Relaxed structures: Pnnm FeSe2(010) on Pnma Sr2Ge(100)

6 cells of FeSe2(010) on 2 of Sr2Ge(100), with [100] along [001]; the film is strained by +0.3% and −4.0% in the plane and +0.5% along its normal. The learned potential PET-MAD placed the film on the substrate, for up to three pairs of terminations. DFT then relaxed up to 6 Å on each side of the interface, with the rest of the substrate held and the rest of the film rigid, and the same atoms of each slab alone.

The interface (48 Fe, 24 Ge, 96 Se and 48 Sr atoms), relaxed in r2SCAN+rVV10:
216
Lattice="0 9.5694 0 -10.2805 0 0 0 0 60.48" pbc="T T F"
Sr -8.994 7.729 6.863
Sr -3.854 7.729 6.863
Sr -8.996 3.782 7.345
Sr -3.856 3.782 7.345
Ge -6.424 5.863 8.093
Ge -1.284 5.863 8.093
Ge -8.993 0.982 8.567
Ge -3.853 0.982 8.567
Sr -6.422 8.996 9.217
Sr -1.282 8.996 9.217
Sr -6.419 3.115 10.194
Sr -1.279 3.115 10.194
Sr -8.991 6.472 10.556
Sr -3.851 6.472 10.556
Sr -8.996 0.746 11.721
Sr -3.856 0.746 11.721
Ge -6.425 8.595 12.422
Ge -1.285 8.595 12.422
Ge -8.995 3.81 12.479
Ge -3.855 3.81 12.479
Sr -6.425 5.537 13.246
Sr -1.285 5.537 13.246
Sr -6.425 1.677 14.327
Sr -1.285 1.677 14.327
Sr -8.995 7.893 14.629
Sr -3.855 7.893 14.629
Sr -8.995 4.032 15.71
Sr -3.855 4.032 15.71
Ge -8.995 0.974 16.534
Ge -3.855 0.974 16.534
Ge -6.425 5.759 16.477
Ge -1.285 5.759 16.477
Sr -6.425 8.817 17.301
Sr -1.285 8.817 17.301
Sr -6.425 3.108 18.382
Sr -1.285 3.108 18.382
Sr -8.995 6.461 18.684
Sr -3.855 6.461 18.684
Sr -8.995 0.753 19.765
Sr -3.855 0.753 19.765
Ge -6.425 8.595 20.532
Ge -1.285 8.595 20.532
Ge -8.995 3.81 20.589
Ge -3.855 3.81 20.589
Sr -6.425 5.537 21.356
Sr -1.285 5.537 21.356
Sr -6.425 1.677 22.438
Sr -1.285 1.677 22.438
Sr -8.995 7.893 22.739
Sr -3.855 7.893 22.739
Sr -8.995 4.032 23.821
Sr -3.855 4.032 23.821
Ge -8.995 0.974 24.645
Ge -3.855 0.974 24.645
Ge -6.425 5.759 24.587
Ge -1.285 5.759 24.587
Sr -6.395 8.861 25.267
Sr -1.397 8.706 25.5
Sr -1.01 2.626 26.24
Sr -6.768 3.252 26.538
Ge -3.971 2.095 26.995
Sr -9.202 6.178 27.073
Ge -6.03 6.454 27.137
Sr -3.16 5.307 27.433
Sr -8.73 0.206 28.344
Ge -1.133 8.204 28.396
Sr -4.331 8.937 28.399
Ge -9.426 3.335 28.494
Sr -2.075 1.667 30.053
Se -8.532 5.013 30.16
Sr -6.599 2.643 30.514
Sr -5.887 6.411 30.451
Se -3.801 4.116 30.562
Sr -1.156 6.077 30.61
Se -6.758 9.226 30.618
Se -0.159 8.952 30.706
Se -3.465 8.239 31.317
Se -0.069 2.932 31.841
Fe -8.687 4.368 32.61
Fe -1.625 9.143 32.599
Fe -8.389 9.316 32.566
Fe -5.206 9.305 32.551
Fe -4.907 4.28 32.727
Fe -1.796 4.225 32.768
Se -3.356 1.103 33.146
Se -6.77 5.659 33.167
Se -6.809 1.256 33.264
Se -0.059 5.79 33.28
Se -10.196 0.895 33.38
Se -3.367 5.731 33.361
Se -8.498 8.146 34.569
Se -5.109 8.198 34.569
Se -1.718 8.162 34.645
Se -8.552 3.406 34.687
Se -1.653 3.334 34.772
Se -5.09 3.378 34.752
Fe -10.252 6.791 35.432
Fe -6.806 6.776 35.401
Fe -3.403 6.795 35.438
Fe -10.217 1.974 35.473
Fe -6.824 2.035 35.48
Fe -3.382 2.004 35.464
Se -8.501 0.59 36.194
Se -5.107 0.605 36.179
Se -1.683 0.593 36.201
Se -8.53 5.416 36.189
Se -5.115 5.416 36.217
Se -1.676 5.413 36.225
Se -10.241 3.013 37.568
Se -6.814 3.013 37.568
Se -3.387 3.013 37.568
Se -10.241 7.798 37.568
Se -6.814 7.798 37.568
Se -3.387 7.798 37.568
Fe -8.528 4.397 38.328
Fe -5.101 4.397 38.328
Fe -1.674 4.397 38.328
Fe -8.528 9.182 38.328
Fe -5.101 9.182 38.328
Fe -1.674 9.182 38.328
Se -10.241 0.996 39.086
Se -6.814 0.996 39.086
Se -3.388 0.996 39.086
Se -10.241 5.781 39.086
Se -6.814 5.781 39.086
Se -3.388 5.781 39.086
Se -8.528 3.389 40.457
Se -5.101 3.389 40.457
Se -1.674 3.389 40.457
Se -8.528 8.173 40.457
Se -5.101 8.173 40.457
Se -1.674 8.173 40.457
Fe -10.241 2.005 41.214
Fe -6.814 2.005 41.214
Fe -3.388 2.005 41.214
Fe -10.241 6.79 41.214
Fe -6.814 6.79 41.214
Fe -3.388 6.79 41.214
Se -8.527 0.621 41.974
Se -5.101 0.621 41.974
Se -1.674 0.621 41.974
Se -8.527 5.406 41.974
Se -5.101 5.406 41.974
Se -1.674 5.406 41.974
Se -10.241 3.013 43.343
Se -6.814 3.013 43.343
Se -3.387 3.013 43.343
Se -10.241 7.798 43.343
Se -6.814 7.798 43.343
Se -3.387 7.798 43.343
Fe -8.528 4.397 44.102
Fe -5.101 4.397 44.102
Fe -1.674 4.397 44.102
Fe -8.528 9.182 44.102
Fe -5.101 9.182 44.102
Fe -1.674 9.182 44.102
Se -10.241 0.996 44.861
Se -6.814 0.996 44.861
Se -3.388 0.996 44.861
Se -10.241 5.781 44.861
Se -6.814 5.781 44.861
Se -3.388 5.781 44.861
Se -8.528 3.389 46.231
Se -5.101 3.389 46.231
Se -1.674 3.389 46.231
Se -8.528 8.173 46.231
Se -5.101 8.173 46.231
Se -1.674 8.173 46.231
Fe -10.241 2.005 46.989
Fe -6.814 2.005 46.989
Fe -3.388 2.005 46.989
Fe -10.241 6.79 46.989
Fe -6.814 6.79 46.989
Fe -3.388 6.79 46.989
Se -8.527 0.621 47.749
Se -5.101 0.621 47.749
Se -1.674 0.621 47.749
Se -8.527 5.406 47.749
Se -5.101 5.406 47.749
Se -1.674 5.406 47.749
Se -10.243 3.008 49.114
Se -6.816 3.008 49.114
Se -3.389 3.008 49.114
Se -10.243 7.793 49.114
Se -6.816 7.793 49.114
Se -3.389 7.793 49.114
Fe -8.529 4.405 49.87
Fe -5.102 4.405 49.87
Fe -1.676 4.405 49.87
Fe -8.529 9.19 49.87
Fe -5.102 9.19 49.87
Fe -1.676 9.19 49.87
Se -10.243 0.982 50.633
Se -6.816 0.982 50.633
Se -3.389 0.982 50.633
Se -10.243 5.767 50.633
Se -6.816 5.767 50.633
Se -3.389 5.767 50.633
Se -8.53 3.397 52.063
Se -5.103 3.397 52.063
Se -1.676 3.397 52.063
Se -8.53 8.182 52.063
Se -5.103 8.182 52.063
Se -1.676 8.182 52.063
Fe -10.244 1.913 52.637
Fe -6.817 1.913 52.637
Fe -3.39 1.913 52.637
Fe -10.244 6.697 52.637
Fe -6.817 6.697 52.637
Fe -3.39 6.697 52.637
Se -8.529 0.638 53.595
Se -5.102 0.638 53.595
Se -1.675 0.638 53.595
Se -8.529 5.422 53.595
Se -5.102 5.422 53.595
Se -1.675 5.422 53.595

The strained slab of Pnnm FeSe2(010) alone (48 Fe and 96 Se atoms), relaxed in r2SCAN+rVV10:
144
Lattice="0 9.5694 0 -10.2805 0 0 0 0 35.84" pbc="T T F"
Se -10.239 3.074 6.973
Se -6.812 3.074 6.973
Se -3.385 3.074 6.973
Se -10.239 7.859 6.973
Se -6.812 7.859 6.973
Se -3.385 7.859 6.973
Fe -8.525 4.344 7.922
Fe -5.098 4.344 7.922
Fe -1.672 4.344 7.922
Fe -8.525 9.128 7.922
Fe -5.098 9.128 7.922
Fe -1.672 9.128 7.922
Se -10.239 1.008 8.534
Se -6.812 1.008 8.534
Se -3.385 1.008 8.534
Se -10.239 5.793 8.534
Se -6.812 5.793 8.534
Se -3.385 5.793 8.534
Se -8.525 3.393 9.943
Se -5.098 3.393 9.943
Se -1.671 3.393 9.943
Se -8.525 8.178 9.943
Se -5.098 8.178 9.943
Se -1.671 8.178 9.943
Fe -10.238 2.021 10.7
Fe -6.811 2.021 10.7
Fe -3.384 2.021 10.7
Fe -10.238 6.806 10.7
Fe -6.811 6.806 10.7
Fe -3.384 6.806 10.7
Se -8.525 0.63 11.462
Se -5.098 0.63 11.462
Se -1.671 0.63 11.462
Se -8.525 5.415 11.462
Se -5.098 5.415 11.462
Se -1.671 5.415 11.462
Se -10.238 3.024 12.828
Se -6.811 3.024 12.828
Se -3.384 3.024 12.828
Se -10.238 7.809 12.828
Se -6.811 7.809 12.828
Se -3.384 7.809 12.828
Fe -8.525 4.408 13.588
Fe -5.098 4.408 13.588
Fe -1.671 4.408 13.588
Fe -8.525 9.193 13.588
Fe -5.098 9.193 13.588
Fe -1.671 9.193 13.588
Se -10.238 1.007 14.346
Se -6.811 1.007 14.346
Se -3.384 1.007 14.346
Se -10.238 5.792 14.346
Se -6.811 5.792 14.346
Se -3.384 5.792 14.346
Se -8.524 3.4 15.717
Se -5.098 3.4 15.717
Se -1.671 3.4 15.717
Se -8.524 8.184 15.717
Se -5.098 8.184 15.717
Se -1.671 8.184 15.717
Fe -10.238 2.016 16.475
Fe -6.811 2.016 16.475
Fe -3.384 2.016 16.475
Fe -10.238 6.801 16.475
Fe -6.811 6.801 16.475
Fe -3.384 6.801 16.475
Se -8.524 0.632 17.235
Se -5.097 0.632 17.235
Se -1.67 0.632 17.235
Se -8.524 5.417 17.235
Se -5.097 5.417 17.235
Se -1.67 5.417 17.235
Se -10.238 3.024 18.603
Se -6.811 3.024 18.603
Se -3.384 3.024 18.603
Se -10.238 7.809 18.603
Se -6.811 7.809 18.603
Se -3.384 7.809 18.603
Fe -8.525 4.408 19.363
Fe -5.098 4.408 19.363
Fe -1.671 4.408 19.363
Fe -8.525 9.193 19.363
Fe -5.098 9.193 19.363
Fe -1.671 9.193 19.363
Se -10.238 1.007 20.121
Se -6.811 1.007 20.121
Se -3.384 1.007 20.121
Se -10.238 5.792 20.121
Se -6.811 5.792 20.121
Se -3.384 5.792 20.121
Se -8.524 3.4 21.492
Se -5.098 3.4 21.492
Se -1.671 3.4 21.492
Se -8.524 8.184 21.492
Se -5.098 8.184 21.492
Se -1.671 8.184 21.492
Fe -10.238 2.016 22.25
Fe -6.811 2.016 22.25
Fe -3.384 2.016 22.25
Fe -10.238 6.801 22.25
Fe -6.811 6.801 22.25
Fe -3.384 6.801 22.25
Se -8.524 0.632 23.009
Se -5.097 0.632 23.009
Se -1.67 0.632 23.009
Se -8.524 5.417 23.009
Se -5.097 5.417 23.009
Se -1.67 5.417 23.009
Se -10.239 3.019 24.374
Se -6.813 3.019 24.374
Se -3.386 3.019 24.374
Se -10.239 7.804 24.374
Se -6.813 7.804 24.374
Se -3.386 7.804 24.374
Fe -8.526 4.416 25.131
Fe -5.099 4.416 25.131
Fe -1.672 4.416 25.131
Fe -8.526 9.2 25.131
Fe -5.099 9.2 25.131
Fe -1.672 9.2 25.131
Se -10.239 0.993 25.893
Se -6.812 0.993 25.893
Se -3.386 0.993 25.893
Se -10.239 5.778 25.893
Se -6.812 5.778 25.893
Se -3.386 5.778 25.893
Se -8.527 3.408 27.324
Se -5.1 3.408 27.324
Se -1.673 3.408 27.324
Se -8.527 8.193 27.324
Se -5.1 8.193 27.324
Se -1.673 8.193 27.324
Fe -10.241 1.924 27.898
Fe -6.814 1.924 27.898
Fe -3.387 1.924 27.898
Fe -10.241 6.708 27.898
Fe -6.814 6.708 27.898
Fe -3.387 6.708 27.898
Se -8.525 0.649 28.855
Se -5.099 0.649 28.855
Se -1.672 0.649 28.855
Se -8.525 5.433 28.855
Se -5.099 5.433 28.855
Se -1.672 5.433 28.855
